Relaxed structures: I41/amd Mg2NF(001) on R-3m Ba3V2O8(0001)

5 cells of Mg2NF(001) on 3 of Ba3V2O8(0001), with [110] along [1-210]; the film is strained by +1.7% and −2.2% in the plane and +0.3% along its normal. The learned potential PET-MAD placed the film on the substrate, for up to three pairs of terminations. DFT then relaxed up to 6 Å on each side of the interface, with the rest of the substrate held and the rest of the film rigid, and the same atoms of each slab alone.

The interface (27 Ba, 40 F, 80 Mg, 40 N, 72 O and 18 V atoms), relaxed in r2SCAN+rVV10:
277
Lattice="5.7508 0 0 -2.8754 14.9409 0 0 0 53.76" pbc="T T F"
Ba 2.881 4.979 6.918
Ba 0.006 9.959 6.918
Ba -2.87 14.939 6.918
O 2.853 0.064 7.367
O 4.268 2.442 7.377
O 1.503 2.477 7.38
O -0.022 5.044 7.367
O 1.392 7.423 7.377
O -1.373 7.457 7.38
O 2.853 10.025 7.367
O -1.483 12.403 7.377
O 1.503 12.437 7.38
V 2.876 1.658 7.968
V 0.001 6.638 7.968
V 2.876 11.618 7.968
O 2.874 4.974 9.384
O -0.001 9.954 9.384
O 2.874 14.935 9.384
Ba 0.001 3.327 9.458
Ba 2.877 8.307 9.458
Ba 0.001 13.287 9.458
O 2.877 1.642 9.68
O 0.001 6.622 9.68
O 2.877 11.602 9.68
V 0 0 11.095
V 2.875 4.98 11.095
V 0 9.961 11.095
O 0 1.615 11.662
O 1.476 4.173 11.662
O 4.274 4.173 11.662
O 2.875 6.596 11.662
O -1.399 9.153 11.662
O 1.399 9.153 11.662
O 0 11.576 11.662
O -1.476 14.133 11.662
O 1.476 14.133 11.662
Ba 2.875 1.66 12.236
Ba 0 6.64 12.236
Ba 2.875 11.621 12.236
Ba 0 3.32 13.867
Ba 2.875 8.3 13.867
Ba 0 13.281 13.867
O 1.399 0.808 14.442
O 4.352 0.808 14.442
O 2.875 3.365 14.442
O 1.476 5.788 14.442
O 4.274 5.788 14.442
O 0 8.345 14.442
O -1.399 10.768 14.442
O 1.399 10.768 14.442
O 2.875 13.325 14.442
V 0 0 15.025
V 2.875 4.98 15.025
V 0 9.961 15.025
O 0 3.32 16.47
O 2.875 8.3 16.47
O 0 13.281 16.47
Ba 2.875 1.66 16.599
Ba 0 6.64 16.599
Ba 2.875 11.621 16.599
O 0 0 16.729
O 2.875 4.98 16.729
O 0 9.961 16.729
V 0 3.32 18.174
V 2.875 8.3 18.174
V 0 13.281 18.174
O 1.399 2.512 18.757
O 4.352 2.512 18.757
O 0 4.936 18.757
O 1.476 7.493 18.757
O 4.275 7.493 18.757
O 2.875 9.916 18.757
O -1.399 12.473 18.757
O 1.399 12.473 18.757
O 0 14.896 18.757
Ba 0 0 19.331
Ba 2.875 4.98 19.331
Ba 0 9.961 19.331
Ba 2.875 1.66 20.963
Ba 0 6.64 20.963
Ba 2.875 11.621 20.963
O 0 1.705 21.537
O 1.399 4.128 21.537
O 4.352 4.128 21.537
O 2.875 6.685 21.537
O -1.476 9.108 21.537
O 1.476 9.108 21.537
O 0 11.665 21.537
O -1.399 14.089 21.537
O 1.399 14.089 21.537
V -0.002 3.329 22.111
V 2.873 8.295 22.092
V -0.001 13.282 22.117
O 2.978 12.056 23.505
Ba 0.124 9.784 23.639
O 3.162 1.444 23.672
Ba 2.728 14.872 23.726
O -0.025 3.475 23.799
Ba 2.943 5.017 23.799
O -0.272 6.906 23.812
O 2.736 8.297 23.776
O 0.085 13.304 23.814
V 3.053 11.602 25.138
V 2.773 1.584 25.333
V -0.048 6.778 25.508
O -1.369 10.635 25.509
O 1.152 1.186 25.594
O 1.657 10.731 25.58
O 2.997 3.219 25.786
O 1.292 5.807 25.834
O 4.285 6.091 26.249
O 0.184 8.335 26.214
O 3.165 12.933 26.22
O 3.786 0.551 26.315
Ba -0.049 3.411 26.349
Ba 2.945 8.482 26.316
Ba 0.239 12.86 26.301
Mg 0.448 9.193 28.326
Mg 3.561 0.394 28.389
Mg 3.614 6.074 28.38
Mg 3.335 12.282 28.354
F 1.957 10.703 28.545
F -0.903 13.726 28.581
F 5.031 1.794 28.833
F -0.845 7.682 28.823
N 2.082 7.746 28.88
N -0.913 10.762 28.945
N -0.727 4.661 29.022
F 2.137 4.724 28.987
N 1.943 13.715 29.018
N 2.125 1.729 29.112
Mg 0.651 0.221 29.28
Mg 0.738 3.218 29.29
Mg 0.663 6.238 29.265
Mg 3.55 3.208 29.366
Mg 3.42 9.285 29.391
Mg 0.552 12.206 29.418
Mg -0.851 4.81 31.137
Mg 2.045 7.719 31.066
Mg -0.858 10.714 31.116
Mg 2.039 13.705 31.114
Mg 2.164 1.629 31.18
F 0.657 3.237 31.351
N 0.629 0.235 31.512
N 3.53 3.241 31.542
N 0.63 6.236 31.498
N 3.467 9.218 31.504
N 0.589 12.185 31.52
F 3.494 6.241 31.574
F 0.596 9.217 31.561
F -2.287 12.198 31.65
F 3.52 0.225 31.752
Mg 4.956 1.73 31.926
Mg 2.081 4.754 31.905
Mg -0.813 7.736 31.894
Mg 2.03 10.702 31.928
Mg -0.845 13.668 31.937
Mg 0.619 0.247 33.668
Mg 3.494 3.235 33.668
Mg 0.618 6.223 33.668
Mg 3.494 9.211 33.668
Mg 0.618 12.199 33.668
F 2.057 1.741 34.038
N 4.932 1.741 34.04
F -0.818 4.729 34.038
N 2.056 4.729 34.04
N -0.819 7.717 34.04
F 2.057 7.717 34.038
F -0.818 10.706 34.038
N 2.056 10.705 34.04
N -0.819 13.693 34.04
F 2.057 13.694 34.038
Mg 3.494 0.247 34.413
Mg 0.619 3.235 34.413
Mg 3.494 6.223 34.413
Mg 0.619 9.211 34.413
Mg -2.256 12.199 34.413
Mg 4.931 1.741 36.172
Mg 2.056 4.729 36.172
Mg -0.819 7.717 36.172
Mg 2.056 10.706 36.172
Mg -0.819 13.694 36.172
F 0.618 0.245 36.545
N 3.494 0.246 36.545
N 0.619 3.235 36.545
F 3.493 3.233 36.545
F 0.618 6.221 36.545
N 3.494 6.223 36.545
N 0.619 9.211 36.545
F 3.493 9.209 36.545
N -2.256 12.199 36.545
F 0.618 12.198 36.545
Mg 2.056 1.74 36.917
Mg -0.82 4.728 36.917
Mg 2.056 7.716 36.917
Mg -0.82 10.704 36.917
Mg 2.056 13.692 36.917
Mg 3.494 0.247 38.676
Mg 0.619 3.235 38.676
Mg 3.494 6.223 38.676
Mg 0.619 9.211 38.676
Mg -2.257 12.199 38.676
N 2.056 1.741 39.048
F 4.932 1.741 39.046
N -0.819 4.729 39.048
F 2.057 4.729 39.046
F -0.818 7.717 39.046
N 2.056 7.717 39.048
N -0.819 10.705 39.048
F 2.057 10.706 39.046
F -0.818 13.694 39.046
N 2.056 13.693 39.048
Mg 0.619 0.247 39.421
Mg 3.494 3.235 39.421
Mg 0.619 6.223 39.421
Mg 3.494 9.211 39.421
Mg 0.619 12.199 39.421
Mg 2.056 1.741 41.18
Mg -0.819 4.729 41.18
Mg 2.056 7.717 41.18
Mg -0.819 10.706 41.18
Mg 2.056 13.694 41.18
N 0.619 0.246 41.553
F 3.493 0.245 41.553
F 0.618 3.233 41.553
N 3.494 3.235 41.553
N 0.619 6.223 41.553
F 3.493 6.221 41.553
F 0.618 9.209 41.553
N 3.494 9.211 41.553
F -2.258 12.198 41.553
N 0.619 12.199 41.553
Mg 4.931 1.74 41.925
Mg 2.056 4.728 41.925
Mg -0.82 7.716 41.925
Mg 2.056 10.704 41.925
Mg -0.82 13.692 41.925
Mg 0.617 0.245 43.664
Mg 3.492 3.233 43.664
Mg 0.617 6.221 43.664
Mg 3.492 9.209 43.664
Mg 0.617 12.197 43.664
F 2.054 1.74 43.997
F -0.821 4.728 43.997
F 2.055 7.716 43.997
F -0.821 10.704 43.997
F 2.054 13.692 43.997
N 4.931 1.739 44.059
N 2.056 4.728 44.059
N -0.819 7.716 44.059
N 2.056 10.704 44.059
N -0.819 13.692 44.059
Mg 3.493 0.245 44.439
Mg 0.618 3.234 44.439
Mg 3.493 6.222 44.439
Mg 0.618 9.21 44.439
Mg -2.258 12.198 44.439
Mg 4.929 1.74 46.276
Mg 2.054 4.729 46.276
Mg -0.822 7.717 46.276
Mg 2.054 10.705 46.276
Mg -0.822 13.693 46.276
N 3.491 0.245 46.536
N 0.616 3.233 46.536
N 3.491 6.221 46.536
N 0.616 9.209 46.536
N -2.259 12.197 46.536
F 0.617 0.246 46.829
F 3.492 3.234 46.829
F 0.616 6.222 46.829
F 3.492 9.21 46.829
F 0.617 12.199 46.829
Mg 2.053 1.74 46.882
Mg -0.822 4.728 46.882
Mg 2.053 7.716 46.882
Mg -0.822 10.704 46.882
Mg 2.053 13.692 46.882

The strained slab of I41/amd Mg2NF(001) alone (40 F, 80 Mg and 40 N atoms), relaxed in r2SCAN+rVV10:
160
Lattice="5.7508 0 0 -2.8754 14.9409 0 0 0 32" pbc="T T F"
Mg 3.502 0.237 6.922
Mg 0.626 3.225 6.922
Mg 3.502 6.213 6.922
Mg 0.627 9.202 6.922
Mg -2.249 12.19 6.922
F 4.94 1.731 6.999
F 2.064 4.719 6.999
F -0.811 7.707 6.999
F 2.064 10.696 6.999
F -0.811 13.684 6.999
N 2.064 1.731 7.247
N -0.811 4.719 7.247
N 2.064 7.707 7.247
N -0.811 10.696 7.247
N 2.064 13.684 7.247
Mg 0.626 0.237 7.527
Mg 3.502 3.225 7.527
Mg 0.626 6.213 7.527
Mg 3.502 9.201 7.527
Mg 0.626 12.19 7.527
Mg 2.065 1.731 9.356
Mg -0.811 4.719 9.356
Mg 2.065 7.707 9.356
Mg -0.811 10.695 9.356
Mg 2.065 13.684 9.356
N 0.627 0.237 9.725
N 3.502 3.225 9.725
N 0.627 6.213 9.725
N 3.502 9.201 9.725
N 0.627 12.19 9.725
F 3.502 0.237 9.757
F 0.627 3.225 9.757
F 3.502 6.213 9.757
F 0.627 9.201 9.757
F -2.248 12.19 9.757
Mg 4.94 1.731 10.121
Mg 2.065 4.719 10.121
Mg -0.811 7.707 10.121
Mg 2.065 10.695 10.121
Mg -0.811 13.684 10.121
Mg 0.627 0.237 11.871
Mg 3.502 3.225 11.871
Mg 0.627 6.213 11.871
Mg 3.503 9.202 11.871
Mg 0.627 12.19 11.871
F 2.066 1.731 12.242
N 4.94 1.731 12.244
F -0.81 4.72 12.242
N 2.065 4.719 12.244
N -0.81 7.707 12.244
F 2.066 7.708 12.242
F -0.81 10.696 12.242
N 2.065 10.695 12.244
N -0.81 13.684 12.244
F 2.066 13.684 12.242
Mg 3.503 0.237 12.617
Mg 0.627 3.225 12.617
Mg 3.503 6.213 12.617
Mg 0.627 9.201 12.617
Mg -2.248 12.19 12.617
Mg 4.94 1.731 14.376
Mg 2.065 4.72 14.376
Mg -0.811 7.708 14.376
Mg 2.065 10.696 14.376
Mg -0.811 13.684 14.376
F 0.626 0.235 14.748
N 3.503 0.237 14.749
N 0.627 3.225 14.749
F 3.502 3.223 14.748
F 0.626 6.212 14.748
N 3.503 6.213 14.749
N 0.627 9.201 14.749
F 3.502 9.2 14.748
N -2.248 12.19 14.749
F 0.626 12.188 14.748
Mg 2.064 1.73 15.121
Mg -0.811 4.718 15.121
Mg 2.064 7.706 15.121
Mg -0.811 10.695 15.121
Mg 2.064 13.683 15.121
Mg 3.503 0.237 16.879
Mg 0.627 3.225 16.879
Mg 3.502 6.213 16.879
Mg 0.627 9.202 16.879
Mg -2.248 12.19 16.879
F 4.941 1.731 17.25
F 2.066 4.72 17.25
F -0.81 7.708 17.25
F 2.066 10.696 17.25
F -0.81 13.684 17.25
N 2.065 1.731 17.252
N -0.81 4.719 17.252
N 2.065 7.707 17.252
N -0.81 10.695 17.252
N 2.065 13.684 17.252
Mg 0.627 0.237 17.625
Mg 3.503 3.225 17.625
Mg 0.627 6.213 17.625
Mg 3.503 9.201 17.625
Mg 0.627 12.19 17.625
Mg 2.065 1.731 19.384
Mg -0.811 4.72 19.384
Mg 2.065 7.708 19.384
Mg -0.811 10.696 19.384
Mg 2.065 13.684 19.384
N 0.627 0.237 19.757
F 3.502 0.235 19.756
F 0.626 3.223 19.756
N 3.503 3.225 19.757
N 0.627 6.213 19.757
F 3.502 6.212 19.756
F 0.626 9.2 19.756
N 3.503 9.201 19.757
F -2.249 12.188 19.756
N 0.628 12.19 19.757
Mg 4.94 1.73 20.129
Mg 2.064 4.718 20.129
Mg -0.811 7.706 20.129
Mg 2.064 10.695 20.129
Mg -0.811 13.683 20.129
Mg 0.626 0.235 21.868
Mg 3.501 3.223 21.868
Mg 0.626 6.212 21.868
Mg 3.501 9.2 21.868
Mg 0.626 12.188 21.868
F 2.063 1.73 22.201
F -0.812 4.718 22.201
F 2.063 7.706 22.201
F -0.812 10.694 22.201
F 2.063 13.683 22.201
N 4.94 1.73 22.263
N 2.065 4.718 22.263
N -0.811 7.706 22.263
N 2.065 10.694 22.263
N -0.811 13.683 22.263
Mg 3.502 0.236 22.643
Mg 0.626 3.224 22.643
Mg 3.502 6.212 22.643
Mg 0.626 9.2 22.643
Mg -2.249 12.189 22.643
Mg 4.938 1.731 24.48
Mg 2.062 4.719 24.48
Mg -0.813 7.707 24.48
Mg 2.062 10.695 24.48
Mg -0.813 13.684 24.48
N 3.5 0.235 24.74
N 0.625 3.223 24.74
N 3.5 6.211 24.74
N 0.625 9.2 24.74
N -2.251 12.188 24.74
F 0.625 0.236 25.033
F 3.501 3.224 25.033
F 0.625 6.213 25.033
F 3.501 9.201 25.033
F 0.625 12.189 25.033
Mg 2.062 1.73 25.086
Mg -0.813 4.718 25.086
Mg 2.062 7.706 25.086
Mg -0.813 10.695 25.086
Mg 2.062 13.683 25.086
